Relaxed structures from a DFT study of Sb on Si's site at the perfect 60° dislocation in Si (Fd-3m)

They can include metastable forms and reference structures, such as a clean host or a free molecule. Learned potentials proposed many of the starting structures, and made any amorphous part.

The defect in the dipole's cell (SbSi575, charge +1), relaxed in r2SCAN:
576
Lattice="18.2425 -18.9558 -1.0481 21.6862 18.9558 0.6063 0 0 15.3992" pbc="T T T"
Si 23.787 -0.414 -0.174
Si 25.922 0.437 -0.173
Si 17.622 -2.762 -0.062
Si 19.827 -16.202 0.009
Si 22.112 -15.404 0.021
Si 22.254 -5.932 0.049
Si 15.473 -3.598 0.006
Si 22.092 -3.567 -0.033
Si 24.3 -2.749 -0.012
Si 15.493 -15.43 0.067
Si 15.642 -13.078 0.135
Si 22.275 -13.036 0.07
Si 24.548 -12.273 0.111
Si 17.847 -12.25 0.088
Si 17.89 -9.891 0.106
Si 24.592 -9.879 0.108
Si 20.1 -9.088 0.081
Si 13.498 -6.831 0.144
Si 20.043 -6.726 0.05
Si 26.836 -6.655 0.122
Si 15.64 -5.95 0.086
Si 29.083 -3.31 0.14
Si 11.297 -3.179 0.142
Si 13.542 -9.149 0.174
Si 26.848 -9.08 0.167
Si 29.091 -5.766 0.184
Si 11.342 -9.877 0.342
Si 31.537 -2.641 0.35
Si 10.891 -0.932 0.33
Si 9.127 -6.142 0.481
Si 38.804 -0.428 0.512
Si 32.266 -0.344 0.488
Si 34.537 0.399 0.531
Si 6.913 -6.782 0.603
Si 9.143 -3.856 0.586
Si 34.96 2.738 0.731
Si 4.991 -2.747 0.755
Si 30.809 3.845 0.906
Si 33.031 6.773 0.881
Si 5.437 -0.412 0.968
Si 7.711 0.309 1.037
Si 1.153 0.411 0.973
Si 30.816 6.132 1.001
Si 8.402 2.619 1.132
Si 28.597 9.868 1.141
Si 29.04 0.921 1.332
Si 28.65 3.18 1.348
Si 10.841 3.289 1.341
Si 10.841 5.743 1.295
Si 26.433 6.824 1.341
Si 13.086 9.06 1.313
Si 26.396 9.141 1.308
Si 24.301 13.067 1.348
Si 17.674 5.912 1.431
Si 24.293 5.936 1.393
Si 13.093 6.634 1.358
Si 19.885 6.709 1.43
Si 19.835 9.072 1.399
Si 15.342 9.861 1.373
Si 22.046 9.876 1.375
Si 22.096 12.236 1.394
Si 15.391 12.255 1.371
Si 17.665 13.018 1.412
Si 24.458 15.418 1.417
Si 15.618 2.725 1.494
Si 22.302 2.747 1.54
Si 17.826 3.547 1.514
Si 24.453 3.581 1.474
Si 17.836 15.386 1.463
Si 20.121 16.186 1.475
Si 13.971 -0.458 1.673
Si 20.522 -0.417 1.728
Si 16.109 0.388 1.662
Si 22.695 0.404 1.743
Si 27.156 -0.319 1.769
Si 18.764 -15.399 1.946
Si 18.749 -3.571 1.88
Si 25.531 -3.507 1.945
Si 14.373 -2.808 1.926
Si 20.932 -2.763 1.87
Si 16.529 -16.237 1.971
Si 18.932 -13.039 2.002
Si 21.17 -12.239 1.996
Si 21.218 -9.872 2.006
Si 16.797 -9.097 2.036
Si 23.456 -9.084 2.022
Si 16.735 -6.744 2.012
Si 23.414 -6.705 1.985
Si 18.919 -5.93 1.967
Si 25.648 -5.891 2.023
Si 12.362 -3.907 2.046
Si 27.776 -2.625 2.005
Si 14.583 -12.259 2.068
Si 14.613 -9.923 2.095
Si 27.973 -9.923 2.111
Si 30.228 -6.621 2.136
Si 12.435 -6.189 2.122
Si 32.518 -5.883 2.244
Si 10.238 -9.161 2.305
Si 32.642 -3.497 2.285
Si 34.993 -2.763 2.348
Si 31.212 0.718 2.304
Si 10.229 -6.861 2.366
Si 35.524 -0.436 2.449
Si 8.124 -2.951 2.546
Si 37.788 0.38 2.459
Si 5.864 -5.963 2.551
Si 5.938 -3.637 2.648
Si 33.973 3.622 2.675
Si 10.845 -0.899 2.774
Si 31.769 2.95 2.775
Si 34.063 5.951 2.777
Si 2.195 -0.4 2.898
Si 4.482 0.404 2.936
Si 8.568 -0.67 2.958
Si 4.956 2.741 2.994
Si 29.718 6.831 2.977
Si 29.699 9.134 3.036
Si 7.301 3.464 3.059
Si 7.42 5.855 3.093
Si 27.55 6.059 3.245
Si 9.708 6.597 3.197
Si 11.961 9.9 3.22
Si 25.306 9.938 3.226
Si 12.147 2.624 3.321
Si 14.284 5.877 3.304
Si 16.518 6.691 3.343
Si 23.187 6.726 3.317
Si 16.481 9.071 3.307
Si 23.136 9.081 3.292
Si 18.72 9.858 3.324
Si 18.774 12.226 3.334
Si 25.344 12.263 3.258
Si 21.014 13.027 3.33
Si 25.557 2.797 3.414
Si 14.393 3.494 3.383
Si 21.17 3.558 3.446
Si 27.64 3.735 3.376
Si 21.003 5.916 3.361
Si 21.192 15.387 3.389
Si 23.435 16.219 3.371
Si 12.687 0.306 3.502
Si 18.987 2.747 3.46
Si 17.213 -0.425 3.63
Si 19.375 0.4 3.624
Si 23.909 -0.396 3.686
Si 26.073 0.487 3.693
Si 22.101 -3.558 3.815
Si 17.63 -2.768 3.795
Si 24.316 -2.743 3.84
Si 19.828 -16.198 3.86
Si 15.476 -15.43 3.903
Si 22.109 -15.396 3.871
Si 22.274 -13.03 3.919
Si 17.845 -12.251 3.935
Si 20.101 -9.086 3.929
Si 20.047 -6.721 3.896
Si 15.639 -5.957 3.942
Si 22.259 -5.925 3.897
Si 15.484 -3.603 3.851
Si 11.22 -2.999 3.856
Si 15.635 -13.076 3.973
Si 24.547 -12.268 3.958
Si 17.889 -9.891 3.954
Si 24.592 -9.876 3.956
Si 26.847 -9.078 4.015
Si 13.511 -6.872 4.049
Si 26.836 -6.653 3.971
Si 29.088 -5.766 4.031
Si 29.08 -3.316 3.985
Si 13.545 -9.182 4.054
Si 11.339 -9.902 4.197
Si 31.507 -2.645 4.193
Si 32.086 -0.316 4.233
Si 9.136 -6.096 4.319
Si 34.424 0.41 4.332
Si 6.923 -6.755 4.444
Si 9.135 -3.798 4.411
Si 38.818 -0.434 4.369
Si 5.016 -2.749 4.621
Si 34.935 2.736 4.565
Si 33.019 6.746 4.738
Si 1.143 0.417 4.818
Si 30.804 3.79 4.778
Si 5.539 -0.424 4.858
Si 30.804 6.088 4.864
Si 7.882 0.289 4.975
Si 8.435 2.625 4.993
Si 28.6 9.892 4.984
Si 10.847 5.747 5.15
Si 26.421 6.863 5.133
Si 26.393 9.173 5.127
Si 10.856 3.297 5.199
Si 24.294 5.944 5.237
Si 13.097 6.636 5.21
Si 13.088 9.061 5.165
Si 15.343 9.859 5.224
Si 22.047 9.876 5.225
Si 22.098 12.237 5.246
Si 15.393 12.252 5.224
Si 24.307 13.064 5.209
Si 15.607 2.725 5.341
Si 28.72 2.981 5.32
Si 24.443 3.589 5.326
Si 17.67 5.908 5.282
Si 19.883 6.706 5.282
Si 19.835 9.071 5.251
Si 17.667 13.013 5.262
Si 17.838 15.378 5.314
Si 24.474 15.418 5.28
Si 20.121 16.182 5.323
Si 22.296 2.753 5.382
Si 17.821 3.541 5.363
Si 13.838 -0.503 5.496
Si 16.002 0.377 5.496
Si 20.541 -0.416 5.557
Si 22.703 0.41 5.551
Si 18.755 -3.573 5.733
Si 20.937 -2.763 5.718
Si 27.245 -0.323 5.678
Si 16.515 -16.234 5.812
Si 18.757 -15.402 5.794
Si 21.168 -12.242 5.847
Si 23.413 -6.707 5.836
Si 18.927 -5.931 5.818
Si 12.29 -3.739 5.809
Si 25.535 -3.511 5.796
Si 14.375 -2.811 5.763
Si 18.928 -13.042 5.852
Si 14.598 -12.274 5.923
Si 21.216 -9.874 5.856
Si 16.802 -9.095 5.887
Si 23.455 -9.087 5.872
Si 16.744 -6.741 5.862
Si 12.386 -6.063 5.938
Si 25.647 -5.894 5.875
Si 27.782 -2.642 5.858
Si 14.63 -9.949 5.955
Si 27.974 -9.918 5.96
Si 30.229 -6.615 5.984
Si 10.24 -9.143 6.145
Si 32.518 -5.873 6.09
Si 32.642 -3.482 6.126
Si 10.22 -6.841 6.205
Si 34.99 -2.758 6.19
Si 31.374 0.658 6.233
Si 35.475 -0.422 6.252
Si 37.762 0.384 6.287
Si 5.882 -5.958 6.407
Si 8.186 -2.951 6.42
Si 29.093 0.879 6.402
Si 5.983 -3.628 6.512
Si 34.008 3.626 6.535
Si 31.822 2.939 6.635
Si 34.078 5.952 6.63
Si 2.178 -0.396 6.728
Si 4.445 0.416 6.746
Si 4.956 2.747 6.835
Si 29.708 6.853 6.814
Si 8.769 -0.727 6.916
Si 7.302 3.479 6.9
Si 7.42 5.865 6.937
Si 29.701 9.152 6.876
Si 9.708 6.604 7.045
Si 27.569 3.894 7.122
Si 27.503 6.178 7.056
Si 23.14 9.085 7.143
Si 11.962 9.905 7.069
Si 25.323 9.916 7.083
Si 25.361 12.251 7.114
Si 12.15 2.593 7.18
Si 25.558 2.794 7.249
Si 14.39 3.484 7.236
Si 14.281 5.869 7.157
Si 21.011 5.916 7.211
Si 16.514 6.687 7.194
Si 23.195 6.732 7.166
Si 16.479 9.066 7.158
Si 18.717 9.855 7.175
Si 18.771 12.222 7.185
Si 21.01 13.023 7.18
Si 21.185 15.383 7.237
Si 23.421 16.223 7.213
Si 18.989 2.747 7.308
Si 21.172 3.556 7.296
Si 17.21 -0.421 7.443
Si 12.75 0.279 7.425
Si 19.384 0.399 7.449
Si 23.815 -0.405 7.514
Si 25.953 0.444 7.499
Si 17.621 -2.762 7.637
Si 19.829 -16.202 7.707
Si 22.113 -15.403 7.721
Si 20.045 -6.724 7.749
Si 22.256 -5.928 7.747
Si 15.473 -3.598 7.705
Si 22.099 -3.563 7.664
Si 24.306 -2.741 7.683
Si 15.49 -15.431 7.764
Si 15.641 -13.08 7.833
Si 22.276 -13.035 7.77
Si 24.549 -12.272 7.81
Si 17.846 -12.25 7.787
Si 17.89 -9.891 7.805
Si 24.593 -9.877 7.807
Si 20.101 -9.087 7.78
Si 13.498 -6.832 7.843
Si 26.84 -6.651 7.82
Si 15.639 -5.95 7.785
Si 29.094 -3.307 7.836
Si 11.297 -3.179 7.841
Si 13.541 -9.149 7.873
Si 26.849 -9.076 7.866
Si 29.094 -5.76 7.884
Si 11.342 -9.878 8.041
Si 10.891 -0.931 8.03
Si 31.538 -2.634 8.051
Si 32.238 -0.326 8.149
Si 9.127 -6.141 8.181
Si 38.81 -0.429 8.208
Si 34.513 0.398 8.216
Si 6.913 -6.782 8.303
Si 9.143 -3.856 8.286
Si 34.958 2.733 8.426
Si 4.991 -2.748 8.455
Si 30.799 3.849 8.59
Si 33.029 6.773 8.578
Si 5.438 -0.413 8.668
Si 7.711 0.309 8.737
Si 1.156 0.411 8.671
Si 30.813 6.134 8.698
Si 8.402 2.619 8.832
Si 28.596 9.868 8.839
Si 29.045 0.913 8.852
Si 28.645 3.163 9.017
Si 10.841 3.289 9.04
Si 10.841 5.743 8.995
Si 26.43 6.829 9.026
Si 13.086 9.06 9.013
Si 26.395 9.145 9.003
Si 24.302 13.067 9.048
Si 17.674 5.912 9.131
Si 24.291 5.939 9.091
Si 13.093 6.634 9.058
Si 19.885 6.709 9.129
Si 19.835 9.072 9.099
Si 15.342 9.86 9.073
Si 22.046 9.876 9.074
Si 22.096 12.236 9.094
Si 15.391 12.254 9.071
Si 17.666 13.017 9.111
Si 24.458 15.418 9.117
Si 15.618 2.725 9.193
Si 22.298 2.748 9.236
Si 17.825 3.547 9.212
Si 24.447 3.585 9.163
Si 17.836 15.385 9.16
Si 20.122 16.185 9.173
Si 13.971 -0.458 9.373
Si 20.52 -0.417 9.42
Si 27.182 -0.302 9.44
Si 16.109 0.388 9.361
Si 22.691 0.404 9.42
Si 18.766 -15.399 9.644
Si 18.748 -3.571 9.578
Si 25.535 -3.503 9.639
Si 14.373 -2.808 9.625
Si 20.931 -2.763 9.565
Si 16.532 -16.237 9.666
Si 18.933 -13.039 9.7
Si 21.171 -12.239 9.695
Si 21.219 -9.872 9.704
Si 16.796 -9.098 9.735
Si 23.456 -9.083 9.721
Si 16.735 -6.745 9.71
Si 23.415 -6.704 9.683
Si 18.919 -5.93 9.666
Si 25.65 -5.888 9.72
Si 12.362 -3.907 9.745
Si 27.777 -2.614 9.693
Si 14.582 -12.259 9.765
Si 14.613 -9.923 9.794
Si 27.973 -9.923 9.809
Si 30.228 -6.621 9.833
Si 12.435 -6.189 9.821
Si 32.519 -5.883 9.943
Si 10.238 -9.161 10.004
Si 32.643 -3.497 9.979
Si 34.993 -2.764 10.046
Si 31.175 0.717 9.967
Si 10.229 -6.861 10.066
Si 35.528 -0.437 10.123
Si 37.791 0.38 10.15
Si 8.124 -2.952 10.246
Si 5.864 -5.964 10.251
Si 5.938 -3.637 10.348
Si 31.764 2.939 10.449
Si 33.968 3.619 10.366
Si 10.845 -0.899 10.475
Si 34.062 5.949 10.472
Si 2.195 -0.4 10.598
Si 4.482 0.404 10.636
Si 8.568 -0.67 10.658
Si 4.956 2.741 10.693
Si 29.719 6.831 10.673
Si 29.698 9.135 10.735
Si 7.301 3.464 10.759
Si 7.421 5.855 10.792
Si 27.544 6.075 10.933
Si 9.708 6.597 10.896
Si 11.961 9.901 10.919
Si 25.307 9.936 10.925
Si 12.148 2.624 11.021
Si 27.615 3.752 11.016
Si 14.284 5.877 11.004
Si 16.518 6.691 11.043
Si 23.186 6.728 11.016
Si 16.481 9.071 11.007
Si 23.135 9.082 10.993
Si 18.72 9.858 11.024
Si 18.774 12.226 11.034
Si 25.344 12.262 10.959
Si 21.014 13.027 11.03
Si 25.539 2.804 11.11
Si 14.393 3.494 11.082
Si 21.168 3.558 11.143
Si 21.003 5.917 11.061
Si 21.192 15.387 11.088
Si 23.435 16.219 11.071
Si 12.687 0.305 11.201
Si 18.986 2.747 11.159
Si 17.214 -0.425 11.328
Si 19.377 0.4 11.32
Si 26.038 0.486 11.331
Si 23.883 -0.403 11.367
Si 22.095 -3.562 11.512
Si 17.63 -2.767 11.494
Si 24.309 -2.749 11.53
Si 19.827 -16.198 11.559
Si 15.481 -15.428 11.598
Si 22.108 -15.396 11.57
Si 22.273 -13.031 11.618
Si 17.846 -12.251 11.634
Si 20.101 -9.087 11.628
Si 20.044 -6.723 11.595
Si 15.64 -5.956 11.64
Si 22.257 -5.928 11.594
Si 15.484 -3.602 11.55
Si 11.22 -2.999 11.555
Si 15.637 -13.074 11.67
Si 24.546 -12.269 11.657
Si 17.889 -9.891 11.653
Si 24.591 -9.877 11.655
Si 26.847 -9.08 11.714
Si 13.512 -6.87 11.748
Si 26.834 -6.655 11.667
Si 29.087 -5.768 11.729
Si 29.075 -3.316 11.67
Si 13.547 -9.179 11.752
Si 11.341 -9.897 11.896
Si 31.511 -2.646 11.891
Si 32.114 -0.32 11.875
Si 9.136 -6.097 12.018
Si 34.448 0.408 12.012
Si 6.923 -6.756 12.145
Si 9.135 -3.798 12.111
Si 38.814 -0.433 12.066
Si 5.016 -2.749 12.321
Si 34.941 2.738 12.254
Si 33.026 6.751 12.435
Si 1.14 0.417 12.517
Si 30.833 3.799 12.457
Si 5.538 -0.424 12.558
Si 30.81 6.099 12.562
Si 7.881 0.288 12.675
Si 8.434 2.625 12.693
Si 28.6 9.891 12.684
Si 10.847 5.747 12.849
Si 26.421 6.86 12.833
Si 26.393 9.171 12.828
Si 10.856 3.297 12.899
Si 24.292 5.946 12.938
Si 13.097 6.636 12.909
Si 13.088 9.061 12.864
Si 15.343 9.859 12.924
Si 22.047 9.876 12.926
Si 22.098 12.237 12.946
Si 15.393 12.252 12.923
Si 24.308 13.063 12.909
Si 15.607 2.725 13.041
Si 28.704 3.128 12.979
Si 24.436 3.591 13.025
Si 17.67 5.908 12.983
Si 19.883 6.706 12.983
Si 19.835 9.071 12.951
Si 17.667 13.014 12.962
Si 17.839 15.379 13.011
Si 24.474 15.417 12.981
Si 20.121 16.183 13.023
Si 22.291 2.752 13.082
Si 17.822 3.54 13.064
Si 13.839 -0.503 13.196
Si 16.005 0.376 13.196
Si 22.7 0.409 13.248
Si 20.538 -0.417 13.256
Si 27.041 -0.433 13.337
Si 18.754 -3.573 13.432
Si 20.936 -2.763 13.417
Si 16.513 -16.233 13.511
Si 18.756 -15.403 13.493
Si 21.166 -12.245 13.547
Si 23.402 -6.718 13.535
Si 18.928 -5.931 13.517
Si 12.29 -3.739 13.509
Si 25.506 -3.54 13.493
Si 14.376 -2.811 13.463
Si 27.755 -2.695 13.548
Si 18.927 -13.043 13.551
Si 14.608 -12.267 13.622
Si 21.212 -9.878 13.555
Si 16.805 -9.093 13.586
Si 23.45 -9.095 13.572
Si 16.745 -6.74 13.562
Si 12.386 -6.063 13.638
Si 25.636 -5.916 13.574
Si 14.634 -9.943 13.654
Si 27.973 -9.918 13.659
Si 30.228 -6.614 13.682
Si 10.241 -9.144 13.845
Si 32.517 -5.873 13.789
Si 32.645 -3.482 13.824
Si 10.22 -6.841 13.905
Si 34.992 -2.758 13.889
Si 31.613 0.679 13.922
Si 35.475 -0.423 13.95
Si 37.762 0.385 13.987
Si 5.882 -5.959 14.107
Si 8.186 -2.951 14.12
Sb 29.117 0.804 14.072
Si 5.982 -3.629 14.212
Si 34.038 3.644 14.23
Si 31.849 2.981 14.333
Si 34.087 5.968 14.33
Si 2.174 -0.396 14.428
Si 4.442 0.416 14.446
Si 4.955 2.747 14.535
Si 29.709 6.85 14.517
Si 8.77 -0.727 14.615
Si 7.301 3.479 14.599
Si 7.419 5.865 14.637
Si 29.701 9.151 14.577
Si 9.708 6.604 14.745
Si 27.559 3.9 14.849
Si 27.5 6.185 14.764
Si 23.141 9.084 14.844
Si 11.962 9.905 14.769
Si 25.324 9.912 14.785
Si 25.362 12.249 14.814
Si 12.15 2.593 14.879
Si 25.549 2.792 14.947
Si 14.39 3.484 14.936
Si 14.281 5.869 14.857
Si 21.011 5.915 14.912
Si 16.514 6.687 14.894
Si 23.195 6.731 14.868
Si 16.479 9.067 14.857
Si 18.717 9.856 14.874
Si 18.771 12.223 14.885
Si 21.01 13.024 14.879
Si 21.184 15.384 14.937
Si 23.42 16.223 14.913
Si 18.989 2.746 15.01
Si 21.173 3.554 14.999
Si 17.213 -0.42 15.144
Si 12.75 0.279 15.124
Si 19.388 0.399 15.152
